Relaxed surfaces of Ba2NiPtO6 (P-3m1)

Miller indices refer to the conventional cell with roughly a = 5.7 Å, c = 5.1 Å. A slab's termination, or an adsorbate's site, needn't be the most stable one. Unless it was free, the lattice is the bulk crystal's, which may come from another functional.

A (10-10) slab (6 Ba, 3 Ni, 18 O and 3 Pt atoms), relaxed in r2SCAN+U:
30
Lattice="5.1341 0 0 0 5.6722 0 0 0 28.8994" pbc="T T F"
O 3.355 0 8.068
Ba 3.685 2.836 8.126
O 0.574 1.294 8.822
O 0.574 4.378 8.822
Pt 1.96 0 9.503
Ni 4.533 0 9.519
O 3.33 1.281 10.261
O 3.33 4.392 10.261
O 0.587 0 10.996
Ba 1.027 2.836 11.206
Ba 3.836 0 12.826
O 3.957 2.836 12.983
O 1.186 1.563 13.712
O 1.186 4.11 13.712
Ni 0 2.836 14.45
Pt 2.567 2.836 14.45
O 3.948 1.563 15.188
O 3.948 4.11 15.188
O 1.177 2.836 15.916
Ba 1.298 0 16.074
Ba 4.107 2.836 17.693
O 4.547 0 17.904
O 1.804 1.281 18.639
O 1.804 4.392 18.639
Ni 0.601 0 19.38
Pt 3.174 0 19.396
O 4.56 1.294 20.077
O 4.56 4.378 20.077
O 1.779 0 20.831
Ba 1.449 2.836 20.773

A (21-32) slab (14 Ba, 7 Ni, 42 O and 7 Pt atoms), relaxed in r2SCAN+U with the first 26 atoms held:
70
Lattice="7.6507 0 0 -0.7601 12.4289 0 0 0 26.0035" pbc="T T F"
O 2.654 2.957 11.411
Ba 6.151 9.34 11.353
Pt 1.723 1.166 11.497
Ni 1.343 7.38 11.497
Ba 4.185 5.421 11.642
O 0.031 11.803 11.583
O -0.392 6.787 11.931
O 3.597 0.693 12.086
O 1.191 9.019 12.413
O 5.18 2.925 12.568
Ba 0.603 4.291 12.857
O 3.997 10.337 12.916
Ni 3.445 2.331 13.002
Pt 3.065 8.546 13.002
Ba 6.288 0.372 13.146
O 2.134 6.755 13.088
O 1.711 1.738 13.435
O 4.94 8.073 13.59
O 3.294 3.97 13.918
O 6.522 10.305 14.073
O 6.099 5.288 14.42
Ba 1.945 11.671 14.362
Pt 5.168 3.497 14.506
Ni 4.788 9.712 14.506
O 4.237 1.706 14.592
Ba -0.02 7.752 14.651
O 4.23 11.683 6.898
O 7.263 5.426 8.09
Pt 5.007 11.35 8.434
O 6.789 0.727 8.466
Ni 5.511 4.941 8.531
Ba 3.079 7.339 8.578
O 3.831 4.422 8.754
O 4.109 9.677 8.861
Ba 1.19 3.386 8.987
O 6.812 10.855 9.112
O 5.4 6.639 9.407
O 1.738 0.633 9.573
O 0.592 7.966 9.902
Ni 7.61 0.049 9.962
Ba 4.98 2.055 9.961
Pt -0.378 6.181 9.965
O 6.396 4.335 10.124
Ba 2.244 10.697 10.414
O 5.128 11.876 10.438
O 1.518 5.726 10.566
O 7.532 1.702 10.927
O 3.09 7.979 11.081
O 3.04 9.113 14.923
O 7.009 2.961 15.077
O 4.612 11.366 15.438
O 1.002 5.215 15.565
Ba 3.887 6.395 15.589
O 0.494 0.328 15.88
Ba 1.911 2.608 16.042
Ni 6.931 4.614 16.042
Pt 6.508 10.911 16.039
O 5.539 9.125 16.102
O 5.153 4.03 16.43
O 0.731 10.453 16.596
O 6.969 6.236 16.891
Ba 5.7 1.277 17.016
O 2.021 7.414 17.142
O 3.06 0.241 17.25
Ba 3.051 9.752 17.426
O 0.102 3.936 17.538
Ni 0.62 12.151 17.473
Pt 1.124 5.742 17.57
O 6.519 11.666 17.914
O 1.9 5.409 19.105

A (11-21) slab (20 Ba, 10 Ni, 60 O and 10 Pt atoms), relaxed in r2SCAN+U with the first 36 atoms held:
100
Lattice="7.6507 0 0 -2.6852 15.0639 0 0 0 28.2226" pbc="T T F"
Ba 1.363 3.13 11.799
O -0.551 5.911 11.789
Ba 0.02 10.662 11.799
O -1.894 13.443 11.789
Ni 0 0 12.332
Ni -1.343 7.532 12.332
O 1.734 0.463 12.902
O 6.859 1.621 12.875
Ba 4.945 4.402 12.865
O 0.392 7.995 12.902
O 5.517 9.152 12.875
Ba 3.603 11.934 12.865
O 2.254 5.477 13.131
O 0.912 13.009 13.131
Pt 0.38 6.089 13.573
Pt -0.963 13.621 13.573
O 6.156 6.701 14.015
O 4.814 14.233 14.015
O 0.368 4.183 14.244
O -0.974 11.715 14.244
Ba 4.808 0.245 14.281
O 2.894 3.026 14.271
Ba 3.466 7.777 14.281
O 1.551 10.558 14.271
Ni 2.103 4.646 14.814
Ni 0.76 12.178 14.814
Ba 0.74 1.516 15.348
Ba -0.603 9.048 15.348
O 3.837 5.11 15.385
O 1.311 6.267 15.358
O 2.494 12.642 15.385
O -0.031 13.799 15.358
O 5.7 2.592 15.614
O 4.357 10.124 15.614
Pt 3.825 3.204 16.056
Pt 2.483 10.736 16.056
O 1.155 12.826 6.939
O 3.05 11.362 8.227
O 4.245 3.841 8.267
Ba -0.352 2.496 8.382
O 2.836 6.335 8.401
Pt 1.165 12.056 8.507
O 0.512 4.857 8.628
Pt 2.384 4.513 8.749
O -0.518 12.633 9.232
O 4.987 1.244 9.306
O 2.301 2.49 9.294
Ba 5.277 6.211 9.263
O 1.11 10.225 9.308
Ba 4.653 13.102 9.32
O 3.603 8.886 9.369
Ni 4.128 2.855 9.815
Ni 2.858 10.512 9.841
Ba 1.416 7.531 10.156
O 5.897 3.323 10.402
O 3.416 4.453 10.424
O 2.028 12.166 10.358
O 4.58 10.913 10.525
O 0.124 0.816 10.608
Ba 0.478 14.663 10.609
O -1.219 8.363 10.652
Pt 5.899 1.428 11.09
Pt 4.55 8.999 11.101
O 4.026 2.021 11.54
O 2.675 9.634 11.558
O 4.562 7.07 11.756
O 3.228 14.59 11.774
O 1.944 3.806 16.529
O 0.611 11.349 16.509
Ba 5.339 12.648 16.567
O 6.331 0.082 16.746
O 3.801 1.306 16.749
O 5.008 7.731 16.786
O 2.489 8.855 16.774
Ba -0.72 4.773 16.954
Ni 5.55 1.728 17.338
Ni 4.225 9.325 17.325
Ba 2.863 6.265 17.712
O 4.711 3.355 17.844
Ba 1.416 13.841 17.758
O -0.312 2.124 17.858
O -1.669 9.838 17.861
O 3.387 10.962 17.868
O -1.085 14.72 18.045
O 0.266 7.339 18.069
Pt 7.311 0.219 18.557
Pt 6.008 7.893 18.567
Ba 0.902 9.936 18.866
O 5.444 0.817 18.952
Ba 2.115 2.434 18.981
O 4.132 8.526 19.017
O 6.048 6.037 19.23
O 4.641 13.359 19.225
O 1.109 5.032 19.347
O -0.38 12.232 19.562
Ni 0.15 6.432 19.714
Ni -1.195 13.838 19.727
Ba 5.031 10.953 20.008
O 0.786 0.379 20.229
O -0.573 8.117 20.267

A (10-12) slab (10 Ba, 5 Ni, 30 O and 5 Pt atoms), relaxed in r2SCAN+U:
50
Lattice="5.6722 0 0 0 11.0852 0 0 0 26.6804" pbc="T T F"
O 2.836 2.654 8.28
O 1.361 8.629 8.314
O 4.311 8.629 8.314
Ba 0 2.293 8.765
Ni 2.836 4.274 8.796
Pt 0 9.776 8.837
O 2.836 6.127 9.159
Ba 0 6.559 9.368
O 1.256 0.132 9.707
O 4.416 0.132 9.707
O 1.504 4.23 10.137
O 4.169 4.23 10.137
Ba 2.836 9.094 10.604
O 0 9.28 10.723
Ni 0 0.024 11.073
Pt 2.836 5.479 11.062
Ba 2.836 1.917 11.315
O 0 1.856 11.44
O 1.562 6.783 11.93
O 4.11 6.783 11.93
O 1.28 10.99 12.467
O 4.392 10.99 12.467
O 2.836 4.879 13.017
Ba 0 4.73 13.129
Pt 0 1.189 13.34
Ni 2.836 6.732 13.34
Ba 0 8.733 13.552
O 2.836 8.584 13.664
O 1.28 2.473 14.214
O 4.392 2.473 14.214
O 1.562 6.68 14.751
O 4.11 6.68 14.751
O 0 0.522 15.24
Ba 2.836 0.461 15.366
Ni 0 2.354 15.607
Pt 2.836 7.984 15.618
O 0 4.183 15.957
Ba 2.836 4.369 16.076
O 1.504 9.233 16.544
O 4.169 9.233 16.544
O 1.256 2.245 16.974
O 4.416 2.245 16.974
Ba 0 6.904 17.312
O 2.836 7.336 17.521
Pt 0 3.687 17.844
Ba 0 0.085 17.915
Ni 2.836 9.189 17.884
O 1.361 4.834 18.367
O 4.311 4.834 18.367
O 2.836 10.81 18.401
